Relaxed surfaces of Sr9Sn3O2 (P4/mmm)

Miller indices refer to the conventional cell with roughly a = 5.2 Å, c = 15.7 Å. A slab's termination, or an adsorbate's site, needn't be the most stable one. Unless it was free, the lattice is the bulk crystal's, which may come from another functional.

A (103) slab (6 O, 9 Sn and 27 Sr atoms), relaxed in r2SCAN+rVV10 with the first 20 atoms held:
42
Lattice="5.1697 0 0 0 22.0112 0 0 0 26.5519" pbc="T T F"
Sr 0 5.485 11.299
Sr 0 1.886 11.368
Sr 0 9.262 11.407
Sr 0 16.638 11.446
Sr 0 20.268 11.407
Sr 0 13.039 11.515
O 0 0.063 13.202
Sr 2.585 0.065 13.203
Sn 2.585 3.735 13.205
Sr 2.585 7.441 13.241
Sn 2.585 18.446 13.241
Sn 2.585 11.146 13.278
O 0 14.818 13.281
Sr 2.585 14.817 13.28
Sr 0 1.842 14.968
Sr 0 20.254 15.037
Sr 0 5.619 15.076
Sr 0 12.995 15.114
Sr 0 16.625 15.076
Sr 0 9.396 15.183
Sr 0 14.447 7.885
Sr 0 6.205 8.048
Sr 0 20.703 8.07
Sr 2.585 11.034 9.092
Sr 2.585 3.602 9.309
O 0 4.144 9.378
Sr 2.585 18.34 9.515
O 0 18.741 9.56
Sn 2.585 0.045 9.705
Sn 2.585 7.427 9.761
Sn 2.585 14.781 9.816
Sn 2.585 0.089 16.713
Sn 2.585 7.498 16.687
Sn 2.585 14.772 16.775
Sr 2.585 11.086 17.045
O 0 11.461 16.957
Sr 2.585 18.349 16.999
O 0 18.83 16.957
Sr 2.585 3.522 17.456
Sr 0 20.835 18.344
Sr 0 13.477 18.438
Sr 0 6.999 18.612

A (110) slab (6 O, 9 Sn and 27 Sr atoms), relaxed in r2SCAN+rVV10 with the first 20 atoms held:
42
Lattice="7.3111 0 0 0 15.6191 0 0 0 26.3667" pbc="T T F"
Sr 1.828 0 11.356
Sr 5.483 0 11.356
Sr 1.828 5.261 11.356
Sr 5.483 5.261 11.356
Sr 1.828 10.358 11.356
Sr 5.483 10.358 11.356
Sn 3.656 2.655 13.183
Sr 0 2.756 13.183
O 0 5.263 13.183
Sr 0 7.81 13.183
Sn 3.656 7.81 13.183
O 0 10.356 13.183
Sr 0 12.863 13.183
Sn 3.656 12.964 13.183
Sr 1.828 0 15.011
Sr 5.483 0 15.011
Sr 1.828 5.261 15.011
Sr 5.483 5.261 15.011
Sr 1.828 10.358 15.011
Sr 5.483 10.358 15.011
Sr 7.172 0 7.812
Sr 6.169 5.276 8.019
Sr 6.169 10.343 8.019
Sr 3.558 2.889 9.226
Sr 3.558 12.73 9.226
Sr 3.587 7.81 9.302
O 4.098 5.264 9.379
O 4.098 10.355 9.379
Sn 0.001 2.636 9.727
Sn 0.054 7.81 9.71
Sn 0.001 12.983 9.727
Sn 0.001 2.636 16.639
Sn 0.001 12.983 16.639
Sn 0.054 7.81 16.657
O 4.098 5.264 16.988
O 4.098 10.355 16.988
Sr 3.558 2.889 17.141
Sr 3.587 7.81 17.065
Sr 3.558 12.73 17.141
Sr 6.169 5.276 18.347
Sr 6.169 10.343 18.347
Sr 7.172 0 18.555

A (001) slab (4 O, 6 Sn and 18 Sr atoms), relaxed in r2SCAN+rVV10:
28
Lattice="5.1697 0 0 0 10.3395 0 0 0 31.0191" pbc="T T F"
Sr 2.585 1.014 7.746
Sr 0 7.864 8.007
Sr 0 4.747 10.314
Sn 2.585 7.73 10.268
Sr 0 0.187 10.484
Sn 2.585 2.486 10.698
Sr 0 7.648 12.809
O 0 5.068 12.882
Sr 2.585 5.109 12.918
Sr 2.585 10.213 12.995
O 0 10.25 12.981
Sr 0 2.506 13.117
Sn 2.585 7.655 15.434
Sr 0 5.079 15.494
Sr 0 10.249 15.525
Sn 2.585 2.485 15.586
Sr 0 7.676 17.902
Sr 2.585 5.043 18.025
O 0 5.08 18.038
O 0 10.237 18.137
Sr 2.585 10.279 18.101
Sr 0 2.478 18.21
Sn 2.585 7.656 20.321
Sr 0 5.357 20.535
Sr 0 9.917 20.705
Sn 2.585 2.56 20.751
Sr 0 2.694 23.012
Sr 2.585 6.184 23.273

A (201) slab (16 O, 24 Sn and 72 Sr atoms), relaxed in r2SCAN+rVV10 with the first 44 atoms held:
112
Lattice="10.3395 0 0 0 31.663 0 0 0 25.6008" pbc="T T F"
O 0 4.348 11.109
Sr 2.585 4.347 11.109
O 5.17 4.348 11.109
Sr 7.755 4.347 11.109
Sr 0 20.178 11.109
Sr 5.17 20.178 11.109
Sr 0 6.861 11.525
Sr 5.17 6.861 11.525
Sn 2.585 22.692 11.525
Sn 7.755 22.692 11.525
O 0 9.373 11.941
Sr 2.585 9.375 11.941
O 5.17 9.373 11.941
Sr 7.755 9.375 11.941
Sr 0 25.206 11.941
Sr 5.17 25.206 11.941
Sr 0 11.846 12.35
Sr 5.17 11.846 12.35
Sn 2.585 27.777 12.367
Sn 7.755 27.777 12.367
Sr 2.585 14.565 12.8
Sr 7.755 14.565 12.8
Sr 0 30.397 12.8
Sr 5.17 30.397 12.8
Sn 2.585 1.354 13.234
Sn 7.755 1.354 13.234
Sr 0 17.285 13.25
Sr 5.17 17.285 13.25
Sr 0 3.924 13.659
Sr 5.17 3.924 13.659
O 0 19.758 13.66
Sr 2.585 19.756 13.659
O 5.17 19.758 13.66
Sr 7.755 19.756 13.659
Sn 2.585 6.439 14.075
Sn 7.755 6.439 14.075
Sr 0 22.27 14.075
Sr 5.17 22.27 14.075
Sr 0 8.953 14.492
Sr 5.17 8.953 14.492
O 0 24.783 14.491
Sr 2.585 24.784 14.492
O 5.17 24.783 14.491
Sr 7.755 24.784 14.492
Sr 10.338 0.977 6.936
Sr 2.585 15.016 7.776
Sr 5.248 18.155 8.232
Sr 10.261 18.155 8.232
Sn 2.532 2.399 8.385
Sn 7.807 2.402 8.383
Sr 5.173 4.935 8.389
Sr 10.338 4.983 8.441
Sr 2.585 20.638 8.612
O 5.181 20.562 8.693
O 10.328 20.562 8.693
Sr 7.754 20.732 8.657
Sr 0.033 23.128 8.897
Sr 5.136 23.128 8.899
Sn 2.59 7.281 9.324
Sn 7.749 7.266 9.319
Sr 5.182 9.769 9.264
Sr 10.327 9.773 9.265
Sr 7.758 25.522 9.418
Sr 2.582 25.569 9.438
O 0.001 25.583 9.537
O 5.168 25.576 9.542
Sr 5.555 14.608 9.79
Sr 9.954 14.609 9.791
Sr 10.321 28.024 9.82
Sr 2.644 31.038 9.788
Sr 7.695 31.053 9.795
Sr 5.189 27.998 9.903
Sn 2.584 12.479 10.074
Sn 7.755 12.227 10.224
Sn 2.585 17.596 10.33
Sr 5.168 1.976 10.537
Sn 7.754 17.63 10.526
Sr 0.002 1.955 10.687
Sr 5.171 27.175 14.914
Sn 2.585 11.501 15.074
Sr 10.337 27.155 15.064
Sn 7.755 11.535 15.271
Sn 2.586 16.904 15.376
Sn 7.754 16.651 15.526
Sr 0.019 1.132 15.697
Sr 5.152 1.107 15.781
Sr 0.385 14.523 15.81
Sr 4.785 14.521 15.81
Sr 2.526 29.741 15.805
Sr 7.814 29.756 15.813
O 5.171 3.548 16.064
O 10.338 3.555 16.059
Sr 2.588 3.609 16.182
Sr 7.751 3.562 16.163
Sr 0.012 19.362 16.337
Sr 5.157 19.358 16.336
Sn 7.76 21.85 16.277
Sn 2.579 21.865 16.281
Sr 5.203 6.003 16.704
Sr 10.306 6.002 16.702
Sr 2.585 8.399 16.943
O 0.011 8.569 16.907
O 5.159 8.569 16.908
Sr 7.755 8.493 16.989
Sr 5.168 24.148 17.159
Sr 0.003 24.195 17.212
Sn 2.637 26.729 17.217
Sn 7.701 26.732 17.215
Sr 0.078 10.976 17.369
Sr 5.092 10.976 17.369
Sr 7.754 14.115 17.825
Sr 5.169 28.154 18.665

A (213) slab (10 O, 15 Sn and 45 Sr atoms), relaxed in r2SCAN+rVV10 with the first 20 atoms held:
70
Lattice="11.5599 0 0 -2.312 17.0898 0 0 0 26.0495" pbc="T T F"
Sr 2.312 4.222 11.948
Sr 0 7.211 11.886
Sr 9.248 9.969 11.926
Sr 6.936 12.767 11.948
Sr 4.624 1.234 12.01
Sr 4.624 15.566 11.971
Sn 8.092 1.796 13.026
Sr 5.78 4.692 13.005
Sn 3.468 7.588 12.984
Sr 1.156 10.438 12.983
O 6.936 10.44 12.982
Sn -1.156 13.237 13.005
O 2.312 16.033 13.028
Sr 8.092 16.035 13.027
Sr 6.936 8.149 13.999
Sr 4.624 10.908 14.039
Sr 0 2.172 14.123
Sr 9.248 5.161 14.061
Sr 2.312 13.706 14.061
Sr 0 16.504 14.084
Sr 10.635 4.095 7.094
Sr 5.171 10.323 7.577
Sr 1.817 14.362 7.635
Sr 2.865 2.114 8.655
Sr 9.951 8.305 8.853
Sn 8.068 11.424 8.925
Sr 5.623 14.045 8.913
Sn 1.186 5.689 8.989
O 4.52 8.664 8.995
Sn 3.5 17.011 8.962
O 0.067 14.09 9.059
Sr 4.615 6.376 9.486
Sr 6.909 3.144 9.608
Sr 9.403 14.63 9.715
Sr 2.287 8.996 9.766
Sr -0.089 11.828 9.769
Sr 9.249 0.353 9.915
O -0.107 9.418 10.734
Sr 10.403 3.787 10.773
O 6.908 15.14 10.802
Sr 5.82 9.436 10.886
Sn 3.44 12.286 10.882
Sr 1.116 15.146 10.945
Sn 8.04 6.507 11.027
Sn 1.044 0.842 11.094
Sn -1.045 8.541 14.916
Sn 3.52 2.877 14.983
Sr 8.131 11.328 15.065
Sn 5.807 14.188 15.126
Sr 3.427 17.037 15.123
Sr 1.157 5.596 15.237
O 2.34 11.333 15.207
O -2.205 17.055 15.276
Sr 2.31 9.03 16.095
Sr 9.272 0.388 16.243
Sr 9.336 14.646 16.242
Sr -0.156 11.843 16.294
Sr 4.651 6.239 16.401
Sr 6.945 3.007 16.524
O 7.04 0.72 17.015
Sn 10.374 3.695 17.021
Sn 5.748 9.462 17.048
O 9.181 12.383 16.951
Sr 3.627 12.427 17.097
Sn 1.18 15.049 17.085
Sr 1.609 1.079 17.157
Sr 8.695 7.269 17.354
Sr 7.434 12.108 18.379
Sr 4.078 16.15 18.431
Sr 0.924 5.29 18.915

A (201) slab (8 O, 12 Sn and 36 Sr atoms), relaxed in r2SCAN+rVV10 with the first 22 atoms held:
56
Lattice="5.1697 0 0 0 31.663 0 0 0 25.6008" pbc="T T F"
Sr 0 4.769 11.109
O 0 20.602 11.109
Sr 2.585 20.6 11.109
Sn 2.585 7.283 11.525
Sr 0 23.114 11.525
Sr 0 9.797 11.941
O 0 25.627 11.941
Sr 2.585 25.628 11.941
Sn 2.585 12.368 12.367
Sr 0 28.1 12.35
Sr 0 14.987 12.8
Sr 2.585 30.819 12.8
Sn 2.585 17.607 13.234
Sr 0 1.875 13.25
O 0 4.348 13.66
Sr 2.585 4.347 13.659
Sr 0 20.178 13.659
Sr 0 6.861 14.075
Sn 2.585 22.692 14.075
O 0 9.373 14.491
Sr 2.585 9.375 14.492
Sr 0 25.206 14.492
Sr 2.585 30.572 7.342
Sr 0 2.664 8.211
Sn 2.585 18.83 8.366
Sr 0 21.235 8.402
O 0 5.128 8.689
Sr 2.585 5.234 8.651
Sr 0 7.708 8.911
Sr 2.585 15.665 8.876
Sn 2.585 23.546 9.306
Sr 0 26.036 9.254
Sr 2.585 10.165 9.41
O 0 10.186 9.549
Sr 0 12.625 9.94
Sr 0 31.052 10.045
Sn 2.585 28.632 10.101
Sn 2.585 2.184 10.457
Sr 0 18.187 10.543
Sr 0 11.76 14.907
Sn 2.585 27.737 15.121
Sn 2.585 1.406 15.419
Sr 2.585 14.402 15.557
Sr 0 17.369 15.826
Sr 0 30.913 15.91
O 0 19.815 16.073
Sr 2.585 19.847 16.178
Sr 0 3.953 16.317
Sn 2.585 6.474 16.277
Sr 0 22.251 16.708
O 0 24.826 16.901
Sr 2.585 24.69 16.963
Sr 0 8.75 17.176
Sn 2.585 11.429 17.247
Sr 0 27.2 17.309
Sr 0 13 18.51

A (313) slab (14 O, 21 Sn and 63 Sr atoms), relaxed in r2SCAN+rVV10 with the first 40 atoms held:
98
Lattice="16.3482 0 0 1.6348 16.371 0 0 0 27.8614" pbc="T T F"
Sr 13.079 4.589 12.333
Sr 7.357 1.714 12.379
Sr 15.531 1.714 12.379
Sn 4.904 4.492 12.364
Sr 2.452 7.223 12.363
Sr 10.626 7.223 12.363
Sr 8.174 9.9 12.379
Sn 16.348 9.9 12.379
Sr 5.722 12.576 12.396
Sr 13.896 12.576 12.396
Sr 3.27 15.211 12.425
Sn 11.444 15.307 12.395
O 8.174 7.47 13.142
O 3.27 12.819 13.176
Sr 2.452 2.204 13.939
Sr 10.626 2.204 13.939
Sn 16.348 4.982 13.923
Sr 8.174 5.079 13.893
Sr 5.722 7.713 13.923
Sr 13.896 7.713 13.923
Sr 3.27 10.389 13.939
Sn 11.444 10.389 13.939
Sr 8.992 13.066 13.955
Sr 17.166 13.066 13.955
Sr 14.713 15.7 13.985
Sn 6.539 15.797 13.955
O 3.27 7.96 14.702
O 14.713 13.309 14.736
Sr 5.722 2.694 15.499
Sr 13.896 2.694 15.499
Sn 11.444 5.472 15.483
Sr 3.27 5.568 15.453
Sr 8.992 8.203 15.482
Sr 17.166 8.203 15.482
Sn 6.539 10.879 15.499
Sr 14.713 10.879 15.499
Sr 4.087 13.555 15.515
Sr 12.261 13.555 15.515
Sr 9.809 16.19 15.545
Sn 1.635 16.286 15.514
Sr 13.082 1.974 7.116
Sr 2.926 12.492 7.426
O 1.637 11.173 8.756
Sr 8.818 1.734 8.921
Sr 0.298 0.162 9.001
Sr 11.802 6.019 9.245
Sr 2.099 8.798 9.249
Sr 7.075 11.202 9.254
Sr 15.719 11.626 9.367
Sr 13.142 14.291 9.435
Sn 4.875 14.358 9.437
Sn 14.732 3.465 9.487
Sn 9.812 8.934 9.526
O 13.179 11.998 10.17
O 1.459 6.682 10.252
Sr 1.709 4.363 10.428
Sr 4.16 1.178 10.564
Sr 12.216 1.308 10.71
Sr 7.27 6.696 10.652
Sr 15.493 6.754 10.713
Sr 12.967 9.467 10.721
Sr 10.657 11.961 10.814
Sr 8.156 14.691 10.787
Sr 2.528 12.034 10.871
Sn 16.267 14.784 10.974
Sn 9.854 3.984 11.114
Sn 4.927 9.438 11.07
O 13.025 6.964 11.51
O 8.167 12.347 11.504
O 9.779 13.766 16.267
O 14.672 8.46 16.359
Sn 11.404 0.348 16.692
Sr 4.089 8.852 16.9
Sr 12.146 8.862 16.967
Sn 1.639 11.442 17.03
Sr 14.679 6.13 17.072
Sr 7.45 14.087 17.092
Sr 3.486 0.219 17.155
Sn 6.567 6.015 17.167
Sr 9.871 11.404 17.177
Sr 15.311 14.127 17.162
Sr 9.349 2.801 17.518
Sr 1.006 3.368 17.522
O 9.674 8.794 17.703
O 4.801 14.215 17.742
Sn 6.711 0.749 18.333
Sn 12.997 11.853 18.343
Sr 9.799 6.543 18.413
Sr 7.344 9.207 18.516
Sr 2.542 14.458 18.495
Sn 1.541 6.799 18.576
Sr 15.428 9.531 18.578
Sr 5.134 11.974 18.719
Sr 11.103 14.851 18.735
Sr 5.217 3.43 19.092
O 4.798 9.415 19.206
Sr 4.655 7.084 19.835
Sr 2.54 9.906 19.906
